Relaxed structures from a DFT study of one H2 molecule in hydrogenated amorphous silicon carbonitride (SiCN:H) with 39% H (modelled as Si36N22C28H54)

They can include metastable forms, forms that only their symmetry keeps from distorting, and reference structures, such as a clean host or a free molecule. Many lattices were held, and may come from another functional. Learned potentials proposed many of the starting structures, and made any amorphous part.

A cell of the film with one added H2 (28 C, 56 H, 22 N and 36 Si atoms), relaxed in r2SCAN+rVV10:
142
Lattice="11.2074 -0.1609 0 -0.1613 11.5685 -0.4409 -0.002 -0.445 11.0987" pbc="T T T"
C 0.99 7.961 -0.192
C 5.539 8.334 -0.245
Si 3.724 2.13 -0.01
H 0.086 8.512 0.107
N 3.325 3.814 0.236
N 8.124 6.806 0.198
N 6.535 10.945 0.252
C 5.621 2.376 0.355
H 0.461 4.586 0.401
H 11.084 4.89 0.37
Si 4.646 6.843 0.418
Si 7.444 5.25 0.555
H 6.265 0.286 0.743
N 5.695 5.446 0.711
H 1.513 7.606 0.69
H 10.063 10.598 0.703
N 9.055 10.543 0.821
Si 2.857 11.015 0.854
H 8.542 7.29 0.989
Si 5.795 9.633 1.016
Si 4.865 3.978 1.086
H 5.893 1.799 1.25
N 3.191 1.181 1.336
H 0.636 11.248 1.429
N 4.289 10.22 1.675
H 3.011 8.071 1.751
H 0.355 2.191 1.916
C 3.67 7.225 1.939
N 7.057 9.086 2.049
C 1.42 10.723 1.983
H 1.129 9.668 2.073
C 8.082 4.644 2.205
H 9.175 4.577 2.235
H 3.055 6.349 2.175
H 7.69 3.639 2.418
Si 8.56 9.862 2.372
H 0.427 4.724 2.57
H 6.894 8.238 2.588
H 10.447 10.973 2.619
H 9.515 8.76 2.689
C 4.263 3.61 2.787
H 4.272 7.477 2.81
Si 3.484 1.913 2.946
H 3.535 4.393 3.034
H 7.752 5.3 3.021
H 5.754 1.234 3.328
Si 4.474 10.714 3.346
Si 0.464 2.512 3.366
H 5.042 3.643 3.55
N 0.505 4.23 3.453
C 4.802 0.952 3.8
H 1.289 7.204 3.771
H 5.796 7.435 3.866
N 8.486 10.833 3.922
H 9.418 2.126 4.009
C 2 1.732 4.109
Si 1.765 -0.185 4.177
N 10.305 1.68 4.247
H 3.877 6.096 4.16
N 5.825 10.072 4.306
N 2.987 10.508 4.263
Si 10.233 -0.053 4.362
H 7.187 1.901 4.688
C 1.35 6.814 4.798
N 0.242 11.125 4.844
H 5.168 4.691 4.937
Si 0.565 5.106 4.937
H 9.435 5.732 4.972
Si 5.751 8.449 4.958
Si 7.133 11.07 5.026
Si 3.169 6.779 5.241
H 8.204 8.196 5.313
H 0.787 7.518 5.427
Si 5.019 1.271 5.616
C 6.877 1.354 5.588
C 10.06 5.132 5.645
H 9.594 4.147 5.751
C 4.051 8.369 5.786
Si 2.238 2.529 5.859
C 7.338 7.946 5.943
Si 3.422 10.164 5.895
N 1.568 4.144 5.973
H 7.328 4.556 6.043
H 7.284 6.852 6.036
C 4.051 2.642 6.445
Si 4.902 4.374 6.357
H 9.545 1.9 6.568
H 10.051 5.617 6.629
N 4.7 -0.097 6.723
H 0.201 2.155 6.897
C 6.733 4.148 6.872
C 3.697 5.798 6.853
C 7.312 10.649 6.918
Si 0.761 -0.136 6.995
C 1.155 1.665 7.14
Si 7.252 2.342 7.123
C 2.083 10.415 7.164
H 1.641 9.426 7.319
Si 2.084 5.008 7.395
Si 4.21 7.497 7.411
H 10.158 9.712 7.438
C 9.002 1.867 7.52
H 1.114 6.114 7.647
Si 7.207 8.858 7.57
C 10.352 10.775 7.649
H 6.999 4.741 7.754
Si 5.874 -0.175 8.017
N 5.691 8.122 8.044
Si 8.856 0.118 8.227
Si 4.472 2.273 8.276
H 9.542 2.476 8.255
C 6.171 1.594 8.462
H 0.719 8.784 8.736
H 10.793 10.777 8.662
Si 1.604 2.253 8.832
N 2.054 3.952 8.785
N 3.283 8.115 8.791
Si 2.978 11.02 8.774
N 4.672 3.853 8.955
C 4.791 10.585 8.986
H 6.963 6.229 9.165
H 9.142 8.579 9.238
H 5.591 4.094 9.31
C 8.066 8.808 9.331
C 3.157 1.315 9.352
H 7.979 4.062 9.368
Si 4.823 8.775 9.379
H 3.297 6.612 9.663
Si 1.849 8.611 9.676
H 0.487 2.051 9.801
Si 3.319 4.319 9.912
C 8.389 0.444 10.064
Si 7 1.86 10.134
Si 7.227 7.312 10.149
H 5.173 -0.363 10.298
C 7.92 3.532 10.328
H 0.651 6.636 10.347
N 2.392 10.17 10.287
N 3.456 5.907 10.386
H 9.297 0.911 10.488
Si 8.022 10.375 10.531
H 8.974 3.298 10.557

A cell of the film with one added H2 (28 C, 56 H, 22 N and 36 Si atoms), relaxed in r2SCAN+rVV10:
142
Lattice="11.2074 -0.1609 0 -0.1613 11.5685 -0.4409 -0.002 -0.445 11.0987" pbc="T T T"
C 1.015 7.959 -0.159
C 5.537 8.33 -0.242
Si 3.719 2.125 -0.009
H 0.088 8.487 0.111
N 3.322 3.81 0.236
N 8.117 6.801 0.203
N 6.534 10.94 0.256
C 5.615 2.368 0.357
Si 4.647 6.837 0.418
Si 7.441 5.242 0.56
H 6.262 0.28 0.743
N 5.694 5.439 0.711
H 1.546 7.672 0.743
H 10.063 10.589 0.705
N 9.055 10.54 0.824
Si 2.855 11.009 0.856
H 8.546 7.282 0.989
Si 5.793 9.628 1.019
Si 4.861 3.972 1.086
N 3.188 1.174 1.338
H 5.885 1.792 1.252
H 0.634 11.238 1.433
N 4.287 10.214 1.678
H 3.039 8.072 1.791
H 0.361 2.164 1.91
C 3.688 7.213 1.951
C 1.418 10.715 1.987
N 7.056 9.082 2.053
H 1.128 9.66 2.078
C 8.078 4.638 2.21
H 9.173 4.588 2.25
H 3.068 6.341 2.184
H 7.699 3.625 2.412
Si 8.559 9.86 2.376
H 0.548 4.703 2.536
H 6.896 8.234 2.591
H 10.447 10.977 2.621
H 9.515 8.761 2.696
C 4.262 3.603 2.788
H 4.311 7.441 2.813
Si 3.485 1.905 2.948
H 3.536 4.386 3.039
H 7.729 5.284 3.025
H 5.755 1.226 3.332
Si 4.473 10.708 3.35
Si 0.469 2.499 3.356
N 0.512 4.219 3.427
H 5.043 3.636 3.548
H 1.314 7.195 3.748
C 4.803 0.946 3.803
H 5.805 7.431 3.874
N 8.485 10.835 3.923
H 9.423 2.131 4.007
C 2.002 1.723 4.109
Si 1.764 -0.192 4.18
N 10.308 1.683 4.246
H 3.897 6.088 4.166
N 5.826 10.068 4.31
N 2.986 10.5 4.266
Si 10.232 -0.05 4.364
H 7.186 1.898 4.693
C 1.364 6.805 4.775
N 0.24 11.123 4.847
H 5.171 4.679 4.939
Si 0.574 5.1 4.911
H 9.439 5.689 4.872
Si 5.755 8.446 4.964
Si 7.133 11.068 5.029
Si 3.179 6.773 5.238
H 8.208 8.194 5.319
H 0.794 7.509 5.397
Si 5.017 1.266 5.62
C 6.875 1.351 5.593
C 10.06 5.138 5.59
H 9.602 4.154 5.745
C 4.054 8.364 5.788
Si 2.235 2.523 5.857
C 7.342 7.943 5.949
Si 3.42 10.158 5.898
N 1.566 4.14 5.964
H 7.329 4.551 6.047
H 7.289 6.849 6.04
C 4.048 2.637 6.448
Si 4.903 4.367 6.359
H 10.029 5.679 6.541
H 9.542 1.899 6.573
N 4.698 -0.102 6.726
H 0.198 2.151 6.895
C 6.733 4.144 6.876
C 3.699 5.792 6.852
C 7.311 10.646 6.923
Si 0.758 -0.139 6.998
C 1.151 1.663 7.141
Si 7.25 2.338 7.128
C 2.079 10.409 7.167
H 1.635 9.421 7.323
Si 2.083 5.004 7.386
Si 4.21 7.492 7.414
H 10.157 9.709 7.444
C 9 1.864 7.525
H 1.116 6.115 7.629
Si 7.208 8.854 7.575
C 10.351 10.772 7.654
H 6.999 4.737 7.758
Si 5.871 -0.179 8.021
N 5.69 8.119 8.047
Si 8.855 0.115 8.232
Si 4.468 2.268 8.279
H 9.539 2.475 8.26
C 6.167 1.59 8.466
H 0.715 8.758 8.745
H 10.794 10.776 8.666
Si 1.598 2.253 8.833
N 2.049 3.953 8.782
H 10.318 5.419 8.817
N 3.283 8.109 8.794
Si 2.973 11.015 8.777
N 4.666 3.849 8.955
C 4.787 10.581 8.99
H 6.962 6.226 9.168
H 9.141 8.572 9.242
H 5.584 4.088 9.315
H 9.823 5.645 9.331
C 8.066 8.803 9.336
C 3.151 1.311 9.354
H 7.961 4.051 9.371
Si 4.821 8.772 9.382
H 3.299 6.606 9.663
Si 1.849 8.6 9.683
H 0.479 2.055 9.8
Si 3.312 4.315 9.913
C 8.386 0.439 10.069
Si 6.996 1.853 10.139
Si 7.223 7.308 10.152
H 5.168 -0.366 10.302
C 7.914 3.524 10.333
N 2.388 10.163 10.289
N 3.455 5.903 10.389
H 0.717 6.594 10.423
H 9.293 0.907 10.494
H 8.972 3.299 10.549
Si 8.021 10.37 10.535

A cell of the film with one added H2 (28 C, 56 H, 22 N and 36 Si atoms), relaxed in r2SCAN+rVV10:
142
Lattice="11.2074 -0.1609 0 -0.1613 11.5685 -0.4409 -0.002 -0.445 11.0987" pbc="T T T"
C 5.532 8.327 -0.251
C 0.988 7.95 -0.19
Si 3.714 2.123 -0.011
H 0.077 8.497 0.1
N 3.317 3.809 0.235
N 8.116 6.807 0.179
N 6.532 10.929 0.24
C 5.607 2.365 0.356
Si 4.638 6.838 0.413
Si 7.438 5.261 0.579
N 5.686 5.442 0.708
H 1.513 7.619 0.701
H 10.06 10.587 0.702
H 6.287 0.279 0.763
N 9.052 10.529 0.817
Si 2.854 11.006 0.852
H 8.539 7.301 0.962
Si 5.792 9.623 1.011
Si 4.856 3.973 1.084
N 3.181 1.172 1.335
H 5.871 1.788 1.252
H 0.632 11.225 1.428
N 4.29 10.215 1.673
H 3.01 8.072 1.757
H 8.469 1.36 1.925
H 0.331 2.159 1.928
C 3.669 7.223 1.939
H 8.173 2.039 2.03
N 7.053 9.075 2.048
C 1.419 10.707 1.983
H 1.135 9.65 2.077
H 3.054 6.348 2.176
H 9.12 4.547 2.317
C 8.053 4.797 2.283
Si 8.556 9.851 2.372
H 0.509 4.703 2.551
H 6.885 8.234 2.596
H 10.446 11.003 2.613
H 7.495 3.947 2.696
H 9.518 8.757 2.692
C 4.248 3.606 2.784
H 4.277 7.471 2.806
Si 3.479 1.904 2.944
H 3.513 4.385 3.023
H 7.877 5.64 2.965
H 5.755 1.232 3.327
Si 4.474 10.71 3.343
Si 0.457 2.497 3.373
N 0.487 4.218 3.442
H 5.018 3.647 3.556
Si 1.602 11.372 3.735
C 4.803 0.949 3.797
H 1.295 7.191 3.756
H 5.793 7.432 3.862
N 8.486 10.83 3.917
H 9.424 2.128 4.046
C 1.998 1.721 4.108
H 3.884 6.087 4.157
N 10.311 1.683 4.285
N 5.825 10.068 4.304
N 2.989 10.503 4.261
Si 10.232 -0.052 4.369
H 7.187 1.897 4.689
C 1.353 6.802 4.783
N 0.241 11.111 4.843
H 5.177 4.68 4.94
Si 0.564 5.096 4.926
H 9.433 5.725 4.976
Si 5.749 8.444 4.955
Si 7.132 11.067 5.024
Si 3.171 6.77 5.235
H 8.201 8.191 5.308
H 0.788 7.507 5.409
Si 5.018 1.267 5.615
C 6.877 1.351 5.589
C 10.062 5.123 5.643
H 9.596 4.137 5.747
C 4.049 8.362 5.781
Si 2.237 2.52 5.857
C 7.335 7.94 5.938
Si 3.421 10.159 5.893
N 1.568 4.136 5.965
H 7.281 6.847 6.032
H 7.332 4.558 6.06
C 4.049 2.636 6.446
Si 4.903 4.367 6.36
H 9.546 1.902 6.577
H 10.061 5.601 6.629
N 4.699 -0.101 6.723
C 3.695 5.791 6.849
H 0.198 2.147 6.891
C 6.733 4.143 6.882
C 7.31 10.645 6.916
Si 0.759 -0.145 6.994
C 1.151 1.658 7.138
Si 7.25 2.336 7.127
C 2.081 10.408 7.162
H 1.64 9.418 7.316
Si 2.081 5.001 7.387
Si 4.206 7.491 7.407
H 10.155 9.705 7.436
C 9 1.863 7.526
H 1.113 6.109 7.635
Si 7.202 8.854 7.564
C 10.35 10.767 7.647
H 6.994 4.725 7.773
Si 5.872 -0.178 8.018
N 5.686 8.12 8.039
Si 8.854 0.111 8.226
Si 4.468 2.267 8.278
H 9.536 2.469 8.267
C 6.17 1.591 8.469
H 0.713 8.772 8.733
H 10.792 10.77 8.66
Si 1.597 2.248 8.83
N 2.049 3.946 8.779
N 3.279 8.108 8.786
Si 2.973 11.013 8.773
N 4.664 3.849 8.955
C 4.786 10.581 8.985
H 6.946 6.218 9.152
H 9.136 8.561 9.229
H 5.582 4.088 9.316
C 8.062 8.796 9.321
C 3.15 1.308 9.351
H 8.01 4.05 9.424
Si 4.816 8.771 9.375
H 3.292 6.604 9.658
Si 1.843 8.6 9.673
H 0.48 2.045 9.798
Si 3.308 4.312 9.911
C 8.386 0.43 10.062
Si 6.997 1.849 10.148
Si 7.215 7.302 10.132
H 5.169 -0.371 10.3
N 2.388 10.159 10.286
C 7.928 3.514 10.38
N 3.446 5.902 10.385
H 0.659 6.61 10.365
H 9.294 0.896 10.488
Si 8.02 10.357 10.521
H 8.975 3.271 10.626

A cell of the film with one added H2 (28 C, 56 H, 22 N and 36 Si atoms), relaxed in r2SCAN+rVV10:
142
Lattice="11.2074 -0.1609 0 -0.1613 11.5685 -0.4409 -0.002 -0.445 11.0987" pbc="T T T"
C 1.006 7.965 -0.188
C 5.537 8.335 -0.244
Si 3.721 2.131 -0.009
H 0.096 8.51 0.105
N 3.323 3.815 0.236
N 8.116 6.806 0.208
N 6.532 10.946 0.249
C 5.618 2.377 0.356
Si 4.644 6.844 0.417
Si 7.438 5.247 0.56
H 6.264 0.288 0.744
N 5.691 5.447 0.71
H 1.54 7.643 0.7
H 10.061 10.612 0.708
N 9.053 10.553 0.824
Si 2.855 11.015 0.854
H 8.53 7.291 1
Si 5.793 9.635 1.016
Si 4.86 3.98 1.086
N 3.188 1.18 1.337
H 5.89 1.801 1.251
H 0.632 11.24 1.432
H 10.688 6.491 1.717
N 4.288 10.221 1.676
H 3.022 8.076 1.774
H 0.349 2.176 1.919
C 3.677 7.222 1.945
C 1.418 10.718 1.985
N 7.056 9.092 2.051
H 1.131 9.662 2.077
H 9.134 4.468 2.243
C 8.049 4.612 2.21
H 3.059 6.348 2.179
H 7.583 3.639 2.422
H 10.53 6.638 2.43
Si 8.556 9.874 2.376
H 0.425 4.719 2.564
H 6.893 8.247 2.594
H 10.446 10.986 2.622
H 9.513 8.782 2.702
C 4.258 3.611 2.787
H 4.291 7.46 2.81
Si 3.483 1.912 2.947
H 3.526 4.391 3.032
H 7.764 5.29 3.025
H 5.755 1.235 3.33
Si 4.474 10.715 3.347
Si 0.467 2.506 3.366
N 0.516 4.224 3.444
H 5.034 3.648 3.552
C 4.803 0.954 3.801
H 1.316 7.203 3.762
H 5.803 7.439 3.869
N 8.484 10.844 3.925
H 9.422 2.136 4.017
C 2.002 1.729 4.111
Si 1.764 -0.188 4.179
H 3.888 6.095 4.165
N 10.307 1.688 4.257
N 5.826 10.075 4.309
N 2.988 10.507 4.264
Si 10.231 -0.045 4.367
H 7.187 1.905 4.692
C 1.362 6.814 4.79
N 0.24 11.126 4.846
H 5.172 4.688 4.939
Si 0.573 5.106 4.926
H 9.44 5.737 4.951
Si 5.755 8.453 4.961
Si 7.132 11.076 5.029
Si 3.177 6.779 5.243
H 8.209 8.203 5.316
H 0.795 7.52 5.412
Si 5.018 1.273 5.618
C 6.875 1.359 5.592
C 10.065 5.139 5.627
H 9.597 4.155 5.736
C 4.056 8.37 5.787
Si 2.237 2.529 5.86
C 7.343 7.95 5.945
Si 3.423 10.165 5.896
N 1.569 4.145 5.97
H 7.329 4.561 6.049
H 7.291 6.856 6.036
C 4.05 2.644 6.447
Si 4.903 4.374 6.359
H 9.544 1.905 6.571
H 10.055 5.628 6.608
N 4.7 -0.095 6.725
H 0.199 2.157 6.896
C 6.733 4.151 6.877
C 3.7 5.798 6.854
C 7.312 10.652 6.922
Si 0.76 -0.135 6.997
C 1.153 1.667 7.142
Si 7.251 2.345 7.127
C 2.083 10.416 7.165
H 1.64 9.428 7.318
Si 2.084 5.009 7.391
Si 4.214 7.498 7.412
H 10.157 9.714 7.441
C 9.001 1.87 7.523
H 1.113 6.115 7.641
Si 7.209 8.86 7.573
C 10.352 10.777 7.652
H 6.996 4.743 7.761
Si 5.873 -0.172 8.019
N 5.693 8.124 8.046
Si 8.856 0.121 8.23
Si 4.47 2.275 8.278
H 9.541 2.479 8.258
C 6.17 1.597 8.465
H 0.718 8.778 8.732
H 10.794 10.78 8.665
Si 1.601 2.257 8.834
N 2.051 3.956 8.784
N 3.286 8.117 8.789
Si 2.976 11.022 8.775
N 4.669 3.856 8.956
C 4.79 10.587 8.987
H 6.965 6.23 9.168
H 9.143 8.579 9.244
H 5.587 4.096 9.314
C 8.067 8.809 9.336
C 3.154 1.317 9.353
H 7.98 4.064 9.371
Si 4.824 8.778 9.38
H 3.296 6.612 9.66
Si 1.851 8.612 9.67
H 0.484 2.055 9.803
Si 3.314 4.32 9.913
C 8.388 0.447 10.066
Si 6.999 1.862 10.137
Si 7.226 7.312 10.154
H 5.171 -0.361 10.299
C 7.92 3.534 10.331
N 2.39 10.17 10.286
N 3.452 5.909 10.387
H 0.678 6.62 10.374
H 9.296 0.913 10.491
Si 8.021 10.378 10.533
H 8.974 3.304 10.563

A cell of the film with one added H2 (28 C, 56 H, 22 N and 36 Si atoms), relaxed in r2SCAN+rVV10:
142
Lattice="11.2074 -0.1609 0 -0.1613 11.5685 -0.4409 -0.002 -0.445 11.0987" pbc="T T T"
C 0.995 7.977 -0.158
C 5.527 8.348 -0.214
Si 3.71 2.143 0.022
H 0.086 8.525 0.136
N 8.104 6.818 0.235
N 3.312 3.828 0.267
N 6.521 10.959 0.279
C 5.607 2.389 0.387
Si 4.634 6.857 0.448
Si 7.428 5.26 0.588
N 5.68 5.46 0.742
H 1.53 7.656 0.729
H 10.05 10.623 0.738
H 6.254 0.301 0.775
N 9.042 10.565 0.854
Si 2.845 11.027 0.885
H 8.524 7.302 1.024
Si 5.783 9.648 1.046
Si 4.85 3.992 1.117
H 5.88 1.813 1.281
N 3.178 1.192 1.367
H 0.623 11.251 1.461
H 10.724 6.557 1.721
N 4.278 10.233 1.707
H 3.012 8.09 1.803
H 0.343 2.189 1.947
C 3.667 7.237 1.976
C 1.408 10.73 2.015
N 7.045 9.105 2.081
H 1.121 9.674 2.108
C 8.045 4.626 2.236
H 3.049 6.364 2.211
H 9.128 4.466 2.255
H 10.465 6.514 2.418
Si 8.546 9.886 2.405
H 7.567 3.661 2.461
H 0.471 4.729 2.588
H 6.884 8.258 2.622
H 9.503 8.794 2.731
H 10.436 11.002 2.65
C 4.247 3.622 2.818
H 4.28 7.477 2.841
Si 3.472 1.923 2.977
H 7.78 5.313 3.05
H 3.516 4.403 3.062
H 5.744 1.246 3.361
Si 0.457 2.518 3.395
Si 4.463 10.727 3.378
N 0.503 4.237 3.473
H 5.023 3.66 3.584
C 4.792 0.966 3.832
H 1.294 7.222 3.8
H 5.793 7.451 3.899
H 9.412 2.149 4.043
N 8.473 10.858 3.953
C 1.991 1.74 4.141
Si 1.753 -0.176 4.209
H 3.876 6.107 4.194
N 10.296 1.701 4.285
N 5.815 10.087 4.339
N 2.977 10.519 4.294
Si 10.221 -0.032 4.396
H 7.176 1.918 4.722
C 1.349 6.826 4.824
N 0.229 11.139 4.877
H 5.16 4.7 4.969
Si 0.562 5.118 4.956
H 9.434 5.756 4.977
Si 5.745 8.464 4.991
Si 7.121 11.088 5.059
Si 3.165 6.79 5.272
H 8.198 8.214 5.346
H 0.784 7.526 5.454
Si 5.006 1.285 5.649
C 6.864 1.371 5.622
H 9.577 4.167 5.75
C 10.051 5.15 5.652
C 4.044 8.382 5.817
Si 2.226 2.541 5.89
Si 3.412 10.177 5.926
N 1.557 4.157 6.002
C 7.332 7.962 5.976
H 7.317 4.572 6.078
H 7.279 6.868 6.067
Si 4.892 4.386 6.389
C 4.038 2.656 6.478
H 9.532 1.918 6.6
H 10.038 5.631 6.637
N 4.689 -0.083 6.755
H 0.188 2.168 6.928
C 6.722 4.163 6.907
C 3.689 5.81 6.884
Si 0.749 -0.122 7.027
C 7.301 10.665 6.951
C 1.142 1.68 7.173
Si 7.24 2.357 7.157
C 2.071 10.428 7.195
H 1.629 9.44 7.348
Si 2.073 5.022 7.423
Si 4.203 7.51 7.441
H 10.146 9.727 7.471
C 8.99 1.883 7.552
Si 7.198 8.873 7.603
H 1.104 6.13 7.672
C 10.341 10.79 7.682
H 6.985 4.756 7.79
Si 5.862 -0.16 8.049
N 5.682 8.137 8.075
Si 8.845 0.134 8.259
Si 4.459 2.287 8.309
H 9.53 2.492 8.287
C 6.158 1.608 8.495
H 10.782 10.793 8.695
N 2.041 3.967 8.815
N 3.275 8.128 8.819
H 0.707 8.791 8.763
Si 2.966 11.034 8.805
Si 1.59 2.269 8.865
N 4.657 3.868 8.987
C 4.779 10.6 9.017
H 6.953 6.244 9.196
H 5.576 4.108 9.344
H 9.132 8.593 9.273
C 3.143 1.329 9.384
H 7.966 4.076 9.399
Si 4.813 8.79 9.41
C 8.056 8.821 9.365
H 3.286 6.624 9.692
Si 1.84 8.624 9.7
H 0.472 2.069 9.833
Si 3.304 4.332 9.945
C 8.377 0.459 10.096
Si 6.988 1.874 10.167
Si 7.214 7.325 10.182
H 5.16 -0.349 10.329
N 2.379 10.181 10.317
C 7.908 3.546 10.359
N 3.442 5.921 10.418
H 0.665 6.632 10.405
H 9.284 0.926 10.521
H 8.962 3.317 10.589
Si 8.01 10.391 10.562

A cell of the film with one added H2 (28 C, 56 H, 22 N and 36 Si atoms), relaxed in r2SCAN+rVV10:
142
Lattice="11.2074 -0.1609 0 -0.1613 11.5685 -0.4409 -0.002 -0.445 11.0987" pbc="T T T"
C 5.526 8.321 -0.267
C 0.977 7.936 -0.217
Si 3.708 2.115 -0.031
H 0.067 8.481 0.074
N 3.309 3.801 0.211
N 8.107 6.794 0.179
N 6.524 10.93 0.235
C 5.603 2.362 0.336
Si 4.635 6.83 0.396
Si 7.43 5.238 0.541
H 6.252 0.271 0.722
N 5.681 5.432 0.693
H 1.501 7.599 0.672
H 10.053 10.571 0.679
N 9.045 10.528 0.8
Si 2.845 10.995 0.833
H 8.531 7.278 0.965
Si 5.783 9.618 0.996
Si 4.847 3.965 1.064
H 5.876 1.785 1.23
N 3.176 1.162 1.314
H 0.621 11.208 1.408
H 2.992 8.055 1.722
N 4.278 10.204 1.656
H 0.338 2.132 1.892
C 3.658 7.216 1.916
N 7.046 9.071 2.031
C 1.409 10.695 1.965
H 1.13 9.637 2.058
C 8.067 4.638 2.193
H 9.162 4.589 2.233
H 3.053 6.336 2.16
H 7.688 3.627 2.4
Si 8.547 9.85 2.351
H 0.571 4.679 2.503
H 6.883 8.226 2.572
H 10.443 10.995 2.596
H 9.511 8.756 2.671
C 4.24 3.595 2.764
H 4.26 7.481 2.782
Si 3.471 1.893 2.923
H 3.51 4.375 3.009
H 7.719 5.288 3.007
H 5.745 1.22 3.308
Si 0.452 2.482 3.334
Si 4.464 10.702 3.326
N 0.491 4.201 3.394
H 5.016 3.633 3.529
H 1.346 7.15 3.678
Si 1.59 11.363 3.716
C 4.793 0.94 3.779
H 5.781 7.436 3.834
N 8.478 10.824 3.899
H 9.411 2.134 4.007
C 1.988 1.709 4.085
H 3.959 6.087 4.139
N 10.295 1.682 4.24
N 2.977 10.494 4.243
Si 10.221 -0.052 4.345
N 5.816 10.063 4.286
H 7.178 1.889 4.67
C 1.396 6.768 4.708
N 0.226 11.114 4.83
H 5.176 4.651 4.915
Si 0.58 5.085 4.875
H 9.45 5.732 4.921
Si 5.733 8.439 4.935
Si 7.126 11.058 5.007
Si 3.198 6.75 5.196
H 0.845 7.486 5.323
H 8.16 8.157 5.276
Si 5.01 1.254 5.597
C 6.869 1.341 5.57
C 10.076 5.124 5.585
H 10.422 8.675 5.598
H 9.607 4.139 5.685
Si 2.231 2.511 5.832
C 4.038 8.354 5.761
N 1.567 4.127 5.933
C 7.303 7.924 5.919
Si 3.41 10.148 5.874
H 7.327 4.545 6.035
H 7.235 6.831 6.018
H 10.194 8.093 6.004
Si 4.901 4.351 6.337
C 4.042 2.623 6.426
H 9.536 1.893 6.556
H 10.074 5.596 6.575
N 4.693 -0.116 6.704
C 3.699 5.779 6.819
H 0.193 2.146 6.869
C 6.728 4.134 6.859
C 7.312 10.636 6.9
Si 0.75 -0.142 6.982
C 1.147 1.658 7.116
Si 7.242 2.328 7.106
C 2.07 10.401 7.143
H 1.624 9.414 7.296
Si 2.08 4.995 7.354
Si 4.2 7.482 7.384
C 8.991 1.861 7.506
Si 7.196 8.842 7.545
H 1.112 6.105 7.596
H 10.215 9.735 7.622
H 6.987 4.722 7.747
C 10.367 10.819 7.689
Si 5.866 -0.191 7.998
N 5.678 8.111 8.022
Si 8.848 0.114 8.218
H 9.527 2.472 8.242
Si 4.46 2.256 8.256
C 6.16 1.578 8.444
H 0.705 8.763 8.71
H 10.826 10.97 8.684
Si 1.592 2.248 8.807
N 2.046 3.946 8.752
N 3.271 8.097 8.765
Si 2.964 11.004 8.754
N 4.66 3.838 8.932
C 4.778 10.571 8.967
H 6.947 6.216 9.144
H 9.13 8.56 9.22
C 3.142 1.3 9.331
H 5.579 4.076 9.293
C 8.055 8.792 9.31
H 7.971 4.049 9.357
Si 4.809 8.76 9.357
H 3.287 6.598 9.64
Si 1.835 8.59 9.651
H 0.474 2.057 9.776
Si 3.306 4.306 9.887
C 8.37 0.435 10.052
Si 6.985 1.848 10.119
Si 7.213 7.298 10.127
H 5.159 -0.378 10.28
C 7.907 3.518 10.316
H 0.648 6.599 10.333
N 2.38 10.147 10.266
N 3.446 5.893 10.364
H 9.277 0.9 10.479
H 8.961 3.285 10.548
Si 8.01 10.362 10.511
